Relaxed structures from a DFT study of interstitial Ti at the 30° Shockley partial in Si (Fd-3m)

They can include metastable forms and reference structures, such as a clean host or a free molecule. Learned potentials proposed many of the starting structures, and made any amorphous part.

The defect in the dipole's cell (Si576Ti, charge +1, net moment 3 μB), relaxed in r2SCAN:
577
Lattice="20.5541 -18.8822 0.9265 19.5229 18.8822 -0.7957 0 0 15.3992" pbc="T T T"
Si 11.991 9.016 -0.319
Si 27.567 9.826 -0.264
Si 16.502 5.885 -0.151
Si 25.383 6.671 -0.176
Si 25.363 9.02 -0.184
Si 14.226 9.798 -0.204
Si 14.285 12.162 -0.181
Si 16.551 3.529 -0.085
Si 23.227 3.53 -0.073
Si 23.174 5.882 -0.126
Si 18.727 6.665 -0.123
Si 18.711 9.021 -0.138
Si 20.934 9.806 -0.134
Si 20.944 12.162 -0.104
Si 23.162 12.949 -0.131
Si 16.513 12.964 -0.107
Si 23.196 15.305 -0.065
Si 21.019 2.74 -0.047
Si 16.573 15.319 -0.045
Si 18.813 16.111 -0.017
Si 12.38 -0.412 0.14
Si 18.914 -0.398 0.081
Si 14.552 0.387 0.068
Si 21.118 0.387 0.06
Si 25.755 -2.743 0.248
Si 12.423 -2.779 0.266
Si 28.006 -6.691 0.405
Si 10.289 -6.035 0.436
Si 10.284 -3.727 0.436
Si 30.301 -3.415 0.402
Si 30.214 -5.88 0.517
Si 8.049 -6.726 0.556
Ti 32.558 -5.078 0.692
Si 5.879 -2.774 0.671
Si 32.605 -2.594 0.794
Si 5.952 -0.393 0.849
Si 3.788 0.408 0.941
Si 39.556 -0.403 1.067
Si 37.368 0.406 1.121
Si 4.063 2.762 1.163
Si 6.331 3.524 1.244
Si 32.832 -0.296 1.303
Si 6.372 5.887 1.321
Si 33.117 3.612 1.435
Si 33.134 5.951 1.481
Si 8.621 6.633 1.522
Si 28.7 6.72 1.609
Si 28.688 9.057 1.631
Si 10.874 9.794 1.587
Si 9.186 -0.625 1.717
Si 10.95 2.691 1.681
Si 30.905 2.887 1.653
Si 13.137 5.875 1.683
Si 26.506 5.897 1.737
Si 15.361 9.026 1.734
Si 13.174 3.512 1.763
Si 26.548 3.544 1.787
Si 19.844 5.879 1.811
Si 15.368 6.663 1.757
Si 22.061 6.663 1.8
Si 22.04 9.016 1.788
Si 17.593 9.808 1.783
Si 24.255 9.799 1.75
Si 24.256 12.148 1.776
Si 17.617 12.167 1.815
Si 19.845 12.954 1.831
Si 28.826 -0.376 1.937
Si 24.478 0.392 1.937
Si 17.681 2.742 1.862
Si 24.35 2.745 1.851
Si 19.898 3.525 1.867
Si 19.892 15.311 1.902
Si 22.117 16.107 1.884
Si 15.597 -0.401 2.042
Si 22.273 -0.4 1.976
Si 11.246 0.366 2.037
Si 17.802 0.39 2.003
Si 17.968 -16.108 2.097
Si 20.194 -15.316 2.079
Si 20.177 -3.535 2.112
Si 15.725 -2.754 2.128
Si 22.394 -2.752 2.116
Si 20.24 -12.959 2.151
Si 15.823 -12.154 2.205
Si 22.47 -12.178 2.168
Si 15.821 -9.806 2.23
Si 22.484 -9.819 2.198
Si 18.038 -9.025 2.193
Si 24.717 -9.042 2.247
Si 18.014 -6.672 2.18
Si 24.696 -6.68 2.226
Si 13.57 -5.905 2.243
Si 20.23 -5.889 2.17
Si 13.527 -3.552 2.192
Si 26.902 -3.522 2.213
Si 11.388 -9.063 2.349
Si 26.923 -5.884 2.322
Si 9.17 -2.885 2.328
Si 29.131 -2.704 2.29
Si 30.874 0.632 2.278
Si 29.192 -9.869 2.411
Si 11.375 -6.726 2.371
Si 31.414 -6.725 2.526
Si 6.944 -5.956 2.5
Si 6.962 -3.618 2.546
Si 33.723 -5.945 2.744
Si 33.769 -3.527 2.745
Si 7.257 0.363 2.698
Si 36.032 -2.774 2.812
Si 2.719 -0.406 2.86
Si 0.529 0.401 2.913
Si 36.298 -0.416 3.038
Si 34.143 0.404 3.157
Si 7.477 2.703 3.152
Si 34.205 2.783 3.316
Si 32.028 6.72 3.425
Si 9.747 3.427 3.538
Si 29.79 3.723 3.547
Si 9.751 5.816 3.481
Si 29.787 6.031 3.545
Si 11.992 9.011 3.545
Si 11.989 6.633 3.585
Si 27.583 9.811 3.585
Si 14.318 2.734 3.729
Si 27.654 2.771 3.713
Si 16.496 5.881 3.699
Si 23.184 5.882 3.722
Si 18.722 6.663 3.727
Si 25.394 6.674 3.67
Si 18.709 9.021 3.711
Si 25.369 9.024 3.664
Si 14.232 9.79 3.652
Si 20.933 9.807 3.715
Si 14.287 12.158 3.729
Si 20.95 12.164 3.744
Si 16.518 12.96 3.745
Si 23.172 12.951 3.717
Si 27.695 0.402 3.838
Si 21.027 2.741 3.8
Si 16.544 3.523 3.766
Si 23.235 3.528 3.774
Si 16.556 15.318 3.82
Si 23.218 15.308 3.78
Si 18.796 16.109 3.84
Si 18.956 -0.396 3.918
Si 25.523 -0.397 3.911
Si 14.439 0.384 3.949
Si 21.161 0.389 3.898
Si 21.277 -16.113 3.997
Si 16.89 -15.306 4.047
Si 23.519 -15.322 4.022
Si 19.056 -2.75 4.026
Si 12.226 -0.43 4.047
Si 16.919 -12.951 4.112
Si 23.574 -12.963 4.097
Si 19.139 -12.169 4.086
Si 19.144 -9.813 4.115
Si 21.368 -9.032 4.119
Si 21.345 -6.676 4.104
Si 16.902 -5.891 4.105
Si 23.569 -5.896 4.136
Si 16.848 -3.539 4.052
Si 23.524 -3.541 4.063
Si 12.416 -2.775 4.123
Si 25.744 -2.744 4.103
Si 25.816 -12.191 4.163
Si 12.509 -9.831 4.245
Si 25.839 -9.823 4.185
Si 14.713 -9.027 4.165
Si 14.692 -6.678 4.156
Si 28.08 -9.046 4.305
Si 28.082 -6.667 4.264
Si 10.245 -5.914 4.293
Si 10.225 -3.554 4.3
Si 30.344 -3.453 4.277
Si 8.047 -6.725 4.407
Si 30.314 -5.838 4.38
Si 5.92 -2.792 4.514
Si 32.623 -2.729 4.646
Si 6.133 -0.431 4.637
Si 3.926 0.391 4.745
Si 30.932 0.619 4.728
Si 32.982 -0.398 5.031
Si 39.497 -0.405 4.958
Si 37.304 0.398 5.024
Si 4.084 2.755 5.003
Si 6.346 3.517 5.078
Si 6.383 5.885 5.162
Si 33.133 3.622 5.26
Si 33.14 5.958 5.327
Si 30.933 2.873 5.377
Si 8.629 6.641 5.366
Si 10.871 9.836 5.435
Si 10.922 2.677 5.547
Si 13.129 5.86 5.539
Si 28.696 6.725 5.508
Si 28.688 9.061 5.506
Si 13.159 3.494 5.619
Si 26.542 3.548 5.637
Si 26.5 5.9 5.594
Si 15.363 6.652 5.61
Si 22.063 6.663 5.646
Si 15.362 9.015 5.589
Si 22.039 9.015 5.635
Si 17.593 9.802 5.633
Si 24.254 9.797 5.599
Si 24.253 12.145 5.63
Si 28.984 -0.356 5.692
Si 17.685 2.744 5.708
Si 24.345 2.746 5.709
Si 19.901 3.526 5.714
Si 19.847 5.881 5.657
Si 17.621 12.161 5.666
Si 19.849 12.953 5.677
Si 19.9 15.31 5.744
Si 22.127 16.108 5.724
Si 15.632 -0.401 5.846
Si 17.828 0.391 5.823
Si 24.442 0.392 5.832
Si 20.184 -15.317 5.937
Si 22.247 -0.401 5.854
Si 17.957 -16.113 5.957
Si 20.235 -12.959 6.005
Si 22.465 -12.174 6.021
Si 22.484 -9.815 6.048
Si 18.038 -9.023 6.045
Si 18.011 -6.671 6.034
Si 20.228 -5.89 6.023
Si 13.534 -3.556 6.041
Si 20.174 -3.536 5.964
Si 15.73 -2.755 5.969
Si 22.39 -2.753 5.969
Si 11.09 0.346 5.988
Si 15.827 -12.15 6.051
Si 15.822 -9.803 6.081
Si 24.718 -9.035 6.097
Si 24.707 -6.672 6.074
Si 13.575 -5.908 6.085
Si 26.916 -3.511 6.06
Si 29.152 -2.69 6.125
Si 11.388 -9.066 6.174
Si 11.379 -6.73 6.172
Si 26.939 -5.879 6.153
Si 29.198 -9.859 6.255
Si 31.439 -6.663 6.334
Si 9.145 -2.874 6.306
Si 6.938 -5.959 6.355
Si 6.944 -3.622 6.425
Si 33.68 -5.89 6.53
Si 33.733 -3.522 6.591
Si 35.996 -2.76 6.674
Si 2.78 -0.405 6.657
Si 0.589 0.4 6.723
Si 7.092 0.393 6.651
Si 36.154 -0.397 6.933
Si 9.142 -0.622 6.962
Si 33.947 0.425 7.044
Si 7.448 2.723 7.022
Si 34.16 2.787 7.168
Si 9.745 5.826 7.333
Si 32.029 6.721 7.274
Si 9.732 3.439 7.394
Si 29.849 3.55 7.382
Si 29.831 5.91 7.388
Si 11.983 6.645 7.431
Si 11.992 9.025 7.384
Si 27.567 9.826 7.436
Si 16.504 5.883 7.549
Si 25.383 6.671 7.523
Si 25.363 9.02 7.515
Si 14.231 9.806 7.495
Si 14.264 12.174 7.513
Si 27.846 0.422 7.63
Si 14.332 2.733 7.576
Si 27.66 2.768 7.555
Si 16.552 3.527 7.615
Si 23.227 3.53 7.626
Si 23.173 5.883 7.574
Si 18.728 6.665 7.577
Si 18.711 9.021 7.562
Si 20.934 9.805 7.566
Si 20.947 12.161 7.595
Si 23.164 12.949 7.568
Si 16.504 12.956 7.584
Si 23.197 15.305 7.634
Si 25.634 -0.394 7.729
Si 21.019 2.74 7.652
Si 16.563 15.315 7.654
Si 18.806 16.109 7.681
Si 21.291 -16.114 7.84
Si 12.38 -0.412 7.84
Si 18.914 -0.398 7.78
Si 14.552 0.386 7.768
Si 21.118 0.387 7.759
Si 16.863 -15.315 7.9
Si 23.531 -15.323 7.862
Si 23.58 -12.964 7.94
Si 19.131 -12.172 7.937
Si 16.84 -3.537 7.904
Si 23.529 -3.535 7.91
Si 19.047 -2.751 7.877
Si 25.754 -2.744 7.946
Si 16.909 -12.957 7.964
Si 25.823 -12.195 8.006
Si 19.144 -9.815 7.965
Si 25.842 -9.826 8.031
Si 14.707 -9.031 8.016
Si 21.368 -9.032 7.97
Si 14.681 -6.681 8.009
Si 21.35 -6.675 7.953
Si 16.891 -5.89 7.957
Si 23.576 -5.893 7.981
Si 12.423 -2.779 7.966
Si 12.493 -9.815 8.096
Si 28.08 -9.043 8.15
Si 28.082 -6.662 8.105
Si 10.289 -6.035 8.136
Si 10.284 -3.727 8.136
Si 30.327 -3.443 8.133
Si 30.315 -5.834 8.213
Si 8.049 -6.725 8.256
Si 5.88 -2.773 8.371
Si 32.595 -2.709 8.512
Si 5.953 -0.392 8.549
Si 3.789 0.41 8.641
Si 39.554 -0.406 8.766
Si 37.364 0.401 8.818
Si 4.065 2.764 8.863
Si 6.333 3.529 8.944
Si 32.818 -0.37 8.979
Si 6.376 5.893 9.019
Si 33.115 3.613 9.133
Si 33.133 5.951 9.18
Si 8.625 6.645 9.219
Si 28.7 6.72 9.309
Si 28.688 9.058 9.332
Si 10.872 9.838 9.28
Si 9.187 -0.625 9.417
Si 10.95 2.692 9.381
Si 30.907 2.879 9.352
Si 13.136 5.877 9.382
Si 26.505 5.898 9.436
Si 15.363 9.022 9.429
Si 13.174 3.513 9.463
Si 26.547 3.545 9.486
Si 19.845 5.88 9.511
Si 15.369 6.661 9.457
Si 22.061 6.663 9.5
Si 22.04 9.016 9.488
Si 17.593 9.808 9.483
Si 24.255 9.799 9.45
Si 24.256 12.147 9.476
Si 17.619 12.167 9.506
Si 19.846 12.955 9.527
Si 28.828 -0.371 9.638
Si 24.476 0.392 9.636
Si 17.681 2.742 9.562
Si 24.35 2.746 9.55
Si 19.898 3.525 9.567
Si 19.892 15.312 9.598
Si 22.117 16.108 9.582
Si 15.598 -0.401 9.742
Si 22.272 -0.4 9.675
Si 11.247 0.366 9.737
Si 17.802 0.39 9.703
Si 17.966 -16.112 9.795
Si 20.191 -15.317 9.778
Si 20.175 -3.535 9.811
Si 15.726 -2.755 9.828
Si 22.392 -2.752 9.814
Si 20.239 -12.961 9.851
Si 15.822 -12.154 9.904
Si 22.469 -12.178 9.867
Si 15.821 -9.806 9.929
Si 22.484 -9.819 9.897
Si 18.037 -9.025 9.892
Si 24.716 -9.041 9.944
Si 18.013 -6.672 9.879
Si 24.703 -6.679 9.922
Si 13.57 -5.905 9.943
Si 20.229 -5.889 9.869
Si 13.527 -3.552 9.892
Si 26.896 -3.526 9.912
Si 11.387 -9.063 10.049
Si 26.933 -5.889 9.999
Si 9.171 -2.884 10.028
Si 29.118 -2.699 9.982
Si 30.888 0.619 9.959
Si 29.198 -9.855 10.102
Si 11.375 -6.726 10.072
Si 31.443 -6.662 10.17
Si 6.944 -5.956 10.2
Si 6.962 -3.618 10.246
Si 33.689 -5.895 10.338
Si 33.749 -3.532 10.414
Si 7.257 0.364 10.398
Si 36.016 -2.766 10.51
Si 2.719 -0.406 10.559
Si 0.529 0.401 10.61
Si 36.291 -0.412 10.735
Si 34.127 0.391 10.824
Si 7.478 2.705 10.851
Si 34.201 2.771 11.007
Si 32.028 6.719 11.124
Si 9.748 3.43 11.237
Si 29.791 3.72 11.243
Si 9.752 5.821 11.177
Si 29.788 6.029 11.244
Si 11.987 9.027 11.233
Si 11.986 6.644 11.28
Si 14.232 9.789 11.346
Si 27.582 9.811 11.285
Si 14.299 12.156 11.299
Si 14.319 2.734 11.428
Si 27.653 2.773 11.412
Si 16.496 5.881 11.399
Si 23.184 5.882 11.422
Si 18.722 6.664 11.427
Si 25.394 6.674 11.37
Si 18.709 9.021 11.411
Si 25.369 9.024 11.364
Si 20.933 9.807 11.415
Si 20.947 12.164 11.443
Si 16.524 12.964 11.438
Si 23.17 12.951 11.417
Si 27.692 0.406 11.534
Si 21.028 2.741 11.5
Si 16.544 3.523 11.466
Si 23.235 3.528 11.474
Si 16.556 15.323 11.509
Si 23.217 15.308 11.479
Si 18.796 16.111 11.537
Si 18.956 -0.396 11.619
Si 25.521 -0.396 11.609
Si 14.439 0.384 11.649
Si 21.16 0.389 11.597
Si 21.277 -16.113 11.695
Si 16.885 -15.31 11.743
Si 23.519 -15.321 11.721
Si 19.056 -2.75 11.726
Si 12.226 -0.43 11.747
Si 16.917 -12.954 11.81
Si 23.575 -12.962 11.795
Si 19.137 -12.17 11.784
Si 19.143 -9.814 11.814
Si 21.367 -9.033 11.818
Si 21.344 -6.677 11.802
Si 16.902 -5.891 11.805
Si 23.568 -5.897 11.827
Si 16.848 -3.539 11.752
Si 23.518 -3.541 11.761
Si 12.416 -2.775 11.823
Si 25.736 -2.744 11.796
Si 25.817 -12.189 11.861
Si 12.509 -9.832 11.945
Si 25.841 -9.821 11.882
Si 14.713 -9.027 11.864
Si 14.692 -6.679 11.856
Si 28.087 -6.662 11.948
Si 28.081 -9.042 11.998
Si 10.245 -5.914 11.993
Si 30.32 -5.827 12.049
Si 10.226 -3.554 12
Si 30.336 -3.445 11.962
Si 8.047 -6.725 12.107
Si 5.92 -2.792 12.213
Si 32.616 -2.718 12.318
Si 6.133 -0.43 12.336
Si 3.926 0.392 12.444
Si 30.931 0.617 12.414
Si 32.983 -0.394 12.718
Si 39.497 -0.403 12.655
Si 37.306 0.404 12.716
Si 4.083 2.756 12.702
Si 6.347 3.518 12.777
Si 6.384 5.886 12.86
Si 33.133 3.616 12.953
Si 33.14 5.954 13.025
Si 30.933 2.868 13.073
Si 8.631 6.641 13.064
Si 10.874 9.837 13.137
Si 10.922 2.678 13.245
Si 13.127 5.864 13.233
Si 28.697 6.724 13.207
Si 28.688 9.06 13.205
Si 13.159 3.496 13.316
Si 26.541 3.548 13.337
Si 26.5 5.9 13.294
Si 15.361 6.655 13.309
Si 22.063 6.663 13.346
Si 15.36 9.019 13.286
Si 22.039 9.015 13.335
Si 17.592 9.803 13.334
Si 24.254 9.797 13.299
Si 24.252 12.145 13.329
Si 28.983 -0.352 13.385
Si 17.685 2.744 13.408
Si 24.345 2.746 13.409
Si 19.901 3.526 13.414
Si 19.847 5.881 13.357
Si 17.615 12.162 13.365
Si 19.845 12.953 13.378
Si 19.899 15.31 13.441
Si 22.127 16.108 13.423
Si 15.632 -0.401 13.546
Si 17.828 0.392 13.523
Si 24.442 0.393 13.531
Si 20.185 -15.315 13.635
Si 22.246 -0.401 13.554
Si 17.957 -16.109 13.653
Si 20.235 -12.959 13.703
Si 15.827 -12.152 13.75
Si 22.465 -12.174 13.72
Si 22.483 -9.815 13.747
Si 18.038 -9.024 13.744
Si 18.012 -6.672 13.733
Si 20.228 -5.89 13.722
Si 13.534 -3.556 13.741
Si 20.174 -3.536 13.664
Si 15.731 -2.755 13.669
Si 22.389 -2.753 13.669
Si 11.09 0.346 13.687
Si 15.822 -9.804 13.78
Si 24.717 -9.037 13.794
Si 24.7 -6.674 13.768
Si 13.576 -5.908 13.785
Si 26.929 -5.875 13.829
Si 26.904 -3.509 13.753
Si 29.137 -2.69 13.799
Si 29.199 -9.857 13.948
Si 11.388 -9.067 13.874
Si 11.379 -6.73 13.872
Si 31.435 -6.663 14.004
Si 9.144 -2.874 14.005
Si 6.937 -5.959 14.054
Si 33.759 -5.921 14.12
Si 6.944 -3.622 14.125
Si 33.756 -3.47 14.242
Si 36.019 -2.748 14.374
Si 2.78 -0.405 14.356
Si 0.588 0.401 14.42
Si 7.091 0.392 14.351
Si 36.165 -0.386 14.632
Si 9.142 -0.622 14.661
Si 33.956 0.427 14.729
Si 7.447 2.722 14.721
Si 34.161 2.791 14.865
Si 9.743 5.825 15.032
Si 32.03 6.719 14.972
Si 9.732 3.437 15.093
Si 29.85 3.549 15.078
Si 29.831 5.909 15.086
Si 11.983 6.638 15.129
Si 27.847 0.421 15.327
Si 14.332 2.734 15.274
Si 27.66 2.767 15.255
Si 25.635 -0.393 15.428
Si 21.29 -16.113 15.539
Si 16.865 -15.314 15.599
Si 23.53 -15.325 15.562
Si 23.578 -12.966 15.639
Si 19.132 -12.172 15.637
Si 16.84 -3.537 15.604
Si 23.529 -3.534 15.611
Si 19.048 -2.751 15.578
Si 16.909 -12.956 15.663
Si 25.821 -12.201 15.706
Si 19.144 -9.815 15.664
Si 25.834 -9.833 15.73
Si 14.707 -9.031 15.715
Si 21.369 -9.032 15.669
Si 14.682 -6.682 15.708
Si 21.351 -6.675 15.652
Si 16.892 -5.891 15.657
Si 23.576 -5.892 15.68
Si 12.494 -9.817 15.795
Si 28.078 -9.069 15.851
